Relaxed structures from a DFT study of Co on Zn's site in ZnO (P63mc)

They can include metastable forms, forms that only their symmetry keeps from distorting, and reference structures, such as a clean host or a free molecule. Many lattices were held, and may come from another functional. Learned potentials proposed many of the starting structures, and made any amorphous part.

A supercell with the defect (1 Co, 70 O and 69 Zn atoms, net moment 3 μB), relaxed in HSE06:
140
Lattice="0 11.2078 -5.2115 8.0885 -8.4059 -5.2115 -8.0885 -8.4059 -5.2115" pbc="T T T"
O 0 -9.34 -13.657
O 0 -3.736 -13.657
Zn 0 -7.472 -13.031
Zn -1.618 -4.67 -13.031
Zn 1.618 -4.67 -13.03
Zn -3.235 -1.868 -13.031
Zn 0 -1.868 -13.03
Zn 3.236 -1.868 -13.031
O 0 -13.075 -11.051
O -1.618 -10.274 -11.051
O 1.618 -10.274 -11.051
O -3.235 -7.472 -11.051
O 0 -7.472 -11.05
O 3.236 -7.472 -11.05
O -1.617 -4.67 -11.051
O 1.618 -4.67 -11.05
O -3.235 -1.869 -11.051
O 0 -1.868 -11.051
O 3.235 -1.868 -11.051
O -4.848 0.931 -11.053
O -1.616 0.934 -11.051
O 1.618 0.934 -11.051
O 4.852 0.934 -11.051
Zn 0 -14.942 -10.425
Zn -1.618 -12.142 -10.425
Zn 1.618 -12.141 -10.425
Zn 0 -9.34 -10.425
Zn -1.618 -6.538 -10.425
Zn 1.618 -6.538 -10.426
Zn -3.235 -3.737 -10.425
Zn 0 -3.736 -10.425
Zn 3.236 -3.736 -10.425
Zn -4.851 -0.935 -10.425
Zn -1.617 -0.934 -10.425
Zn 1.618 -0.934 -10.425
Zn 4.853 -0.934 -10.425
Co -6.472 1.868 -10.43
Zn -3.234 1.867 -10.425
Zn 0.001 1.868 -10.425
Zn 3.235 1.868 -10.425
Zn 6.469 1.867 -10.425
O -1.618 -12.142 -8.445
O 1.618 -12.142 -8.445
O -3.235 -9.339 -8.446
O 0 -9.34 -8.445
O 3.235 -9.34 -8.445
O -4.853 -6.537 -8.446
O -1.618 -6.538 -8.445
O 1.618 -6.538 -8.446
O 4.853 -6.538 -8.445
O -6.471 -3.736 -8.445
O -3.235 -3.735 -8.445
O 0 -3.735 -8.445
O 3.235 -3.736 -8.445
O 6.471 -3.736 -8.445
O -4.853 -0.934 -8.445
O -1.618 -0.934 -8.445
O 1.618 -0.934 -8.445
O 4.853 -0.934 -8.445
O -6.471 1.868 -8.442
O -3.236 1.868 -8.446
O 0 1.868 -8.445
O 3.235 1.868 -8.445
O 6.471 1.868 -8.445
O -4.853 4.67 -8.445
O -1.618 4.67 -8.445
O 1.618 4.67 -8.446
O 4.853 4.67 -8.446
Zn -4.851 -10.275 -7.82
Zn -1.617 -10.274 -7.819
Zn 1.618 -10.274 -7.819
Zn 4.853 -10.274 -7.819
Zn -3.236 -7.472 -7.819
Zn 0 -7.472 -7.819
Zn 3.235 -7.472 -7.82
Zn -4.853 -4.669 -7.819
Zn -1.618 -4.67 -7.819
Zn 1.618 -4.67 -7.82
Zn 4.853 -4.67 -7.819
Zn -6.471 -1.868 -7.819
Zn -3.235 -1.868 -7.819
Zn 0 -1.868 -7.819
Zn 3.235 -1.867 -7.818
Zn 6.471 -1.868 -7.819
Zn -4.854 0.934 -7.819
Zn -1.618 0.934 -7.819
Zn 1.618 0.934 -7.818
Zn 4.853 0.934 -7.819
Zn -3.236 3.736 -7.819
Zn 0 3.736 -7.82
Zn 3.236 3.736 -7.82
Zn -1.618 6.537 -7.819
Zn 1.618 6.538 -7.819
O -6.471 -7.466 -5.841
O -3.236 -7.473 -5.839
O 0 -7.472 -5.84
O 3.236 -7.472 -5.84
O 6.471 -7.472 -5.839
O -4.853 -4.669 -5.84
O -1.618 -4.67 -5.84
O 1.618 -4.67 -5.84
O 4.853 -4.67 -5.84
O -3.235 -1.868 -5.84
O 0 -1.868 -5.839
O 3.235 -1.868 -5.839
O -1.618 0.934 -5.84
O 1.618 0.933 -5.839
O -3.236 3.735 -5.84
O 0 3.736 -5.84
O 3.236 3.736 -5.84
O -1.619 6.536 -5.84
O 1.618 6.538 -5.84
O -0.006 9.336 -5.841
Zn -4.853 -6.536 -5.214
Zn -1.618 -6.538 -5.213
Zn 1.618 -6.538 -5.214
Zn 4.853 -6.538 -5.214
Zn -3.235 -3.735 -5.213
Zn 0 -3.736 -5.214
Zn 3.236 -3.736 -5.214
Zn -4.853 -0.934 -5.213
Zn -1.618 -0.934 -5.214
Zn 1.618 -0.934 -5.211
Zn 4.853 -0.934 -5.214
Zn -3.236 1.867 -5.213
Zn 0 1.868 -5.214
Zn 3.236 1.868 -5.214
Zn -1.618 4.669 -5.213
Zn 1.618 4.67 -5.214
Zn -0.001 7.47 -5.214
O -3.235 -3.736 -3.234
O 0 -3.737 -3.235
O 3.236 -3.737 -3.235
O -1.619 -0.933 -3.235
O 1.617 -0.934 -3.23
O -0.001 1.869 -3.235
Zn -0.003 -1.869 -2.608
Zn -1.618 0.934 -2.608
Zn 1.618 0.937 -2.608
Zn 0 3.737 -2.608
